Relaxed surfaces of CdAgAlTe3 (C222)

Miller indices refer to the conventional cell with roughly a = 18.6 Å, b = 6.4 Å, c = 6.4 Å. A slab's termination, or an adsorbate's site, needn't be the most stable one. Unless it was free, the lattice is the bulk crystal's, which may come from another functional.

A (001) slab (4 Ag, 4 Al, 4 Cd and 12 Te atoms), relaxed in r2SCAN with the first 12 atoms held:
24
Lattice="6.3322 0 0 -3.1661 9.3804 0 0 0 25.7406" pbc="T T F"
Te -1.583 4.69 10.273
Te 1.523 1.7 10.381
Te 1.643 7.68 10.381
Cd 0 0 12.041
Ag 3.166 3.231 12.041
Ag 0 6.149 12.041
Te 4.809 1.7 13.7
Te -1.643 7.68 13.7
Te 1.583 4.69 13.809
Cd 3.166 0 15.291
Al 0 3.164 15.291
Al 3.166 6.216 15.291
Te 5.405 1.085 7.188
Te 1.583 4.69 7.203
Te -2.239 8.295 7.188
Cd 3.166 0 8.784
Al 0.113 3.189 8.754
Al 3.053 6.191 8.754
Te -1.583 4.69 16.797
Te 1.109 1.404 16.899
Te 2.057 7.977 16.899
Ag 2.874 3.113 17.636
Ag 0.292 6.267 17.636
Cd 0 0 20.329

A (100) slab (4 Ag, 4 Al, 4 Cd and 12 Te atoms), relaxed in r2SCAN with the first 14 atoms held:
24
Lattice="6.3322 0 0 0 6.4999 0 0 0 33.1608" pbc="T T F"
Te 4.749 1.768 11.89
Te 1.583 4.732 11.89
Ag 0 0 13.349
Al 3.166 3.25 13.416
Te 1.643 1.659 14.88
Te 4.689 4.841 14.88
Cd 3.166 0 16.58
Cd 0 3.25 16.58
Te 4.689 1.659 18.281
Te 1.643 4.841 18.281
Al 3.166 3.25 19.745
Ag 0 0 19.812
Te 1.583 1.768 21.271
Te 4.749 4.732 21.271
Cd 0 0 8.697
Te 1.692 1.991 8.786
Te 4.64 4.509 8.786
Ag 3.166 0 10.261
Al 0 3.25 10.386
Al 0 3.25 22.782
Ag 3.166 0 22.924
Cd 3.166 3.25 24.192
Te 5.154 1.495 24.353
Te 1.178 5.005 24.353

A (011) slab (10 Ag, 10 Al, 10 Cd and 30 Te atoms), relaxed in r2SCAN:
60
Lattice="9.0745 0 0 0 18.7608 0 0 0 23.6711" pbc="T T F"
Te 2.21 4.836 6.697
Te 2.395 17.234 6.805
Te 7.119 10.973 7.1
Te 2.296 11.143 7.149
Te 7.083 4.57 7.398
Te 6.949 16.9 7.365
Ag 4.52 5.614 7.899
Ag 4.767 12.137 7.896
Cd 0.188 18.407 7.911
Cd 4.626 18.359 7.891
Al 0.26 5.773 7.99
Al 0.11 12.19 7.99
Ag 2.374 3.725 9.216
Ag 2.54 16.01 9.267
Cd 2.527 9.53 9.447
Te 4.651 1.851 9.526
Cd 6.936 9.484 9.499
Te 0.203 14.258 9.548
Te 0.158 1.863 9.613
Al 6.933 3.187 9.613
Te 4.71 7.739 9.63
Te 0.223 7.818 9.57
Al 6.984 15.617 9.643
Te 4.759 14.204 9.699
Cd 0.237 0.121 11.836
Cd 4.774 0.171 11.836
Te 6.919 4.726 11.8
Ag 0.237 6.188 11.836
Al 4.774 6.306 11.836
Te 2.597 11.13 11.824
Te 6.952 11.13 11.847
Ag 0.237 12.646 11.836
Al 4.774 12.651 11.836
Te 7.046 17.176 11.809
Te 2.63 4.726 11.871
Te 2.503 17.176 11.862
Te 4.839 7.739 14.041
Te 4.79 14.204 13.972
Al 2.565 15.617 14.028
Te 0.316 1.863 14.058
Te 4.898 1.851 14.145
Al 2.615 3.187 14.059
Te 0.251 7.818 14.101
Te 0.272 14.258 14.123
Cd 2.612 9.484 14.172
Cd 7.022 9.53 14.225
Ag 7.009 16.01 14.404
Ag 7.175 3.725 14.455
Al 0.214 5.773 15.681
Al 0.364 12.19 15.681
Ag 5.029 5.614 15.772
Ag 4.781 12.137 15.775
Cd 0.286 18.407 15.76
Cd 4.923 18.359 15.78
Te 2.466 4.57 16.273
Te 2.6 16.9 16.307
Te 7.252 11.143 16.522
Te 2.43 10.973 16.571
Te 7.154 17.234 16.866
Te 7.338 4.836 16.974

A (201) slab (4 Ag, 4 Al, 4 Cd and 12 Te atoms), relaxed in r2SCAN with the first 10 atoms held:
24
Lattice="6.3322 0 0 -3.1661 11.4123 0 0 0 24.463" pbc="T T F"
Te 4.809 5.061 10.307
Cd 0 7.404 10.702
Te -1.523 9.747 11.098
Al 3.166 0.444 11.571
Te 1.583 2.542 11.92
Ag 3.166 4.748 12.543
Te 1.523 6.952 13.035
Cd 3.166 9.255 13.374
Te 4.689 0.146 13.713
Ag 0 2.35 14.205
Te 0.945 3.376 7.434
Ag 2.916 1.848 8.15
Te 1.271 7.742 8.183
Cd 2.585 5.387 8.604
Ag 2.798 9.561 9.315
Te 4.827 0.73 9.529
Al -0.03 2.928 9.815
Te 4.794 4.592 14.779
Al -0.05 6.82 15.181
Cd -0.545 11.246 15.523
Te -1.728 8.766 15.801
Al 2.6 4.311 16.104
Te 1.486 2.07 16.645
Te 1.46 6.289 17.22
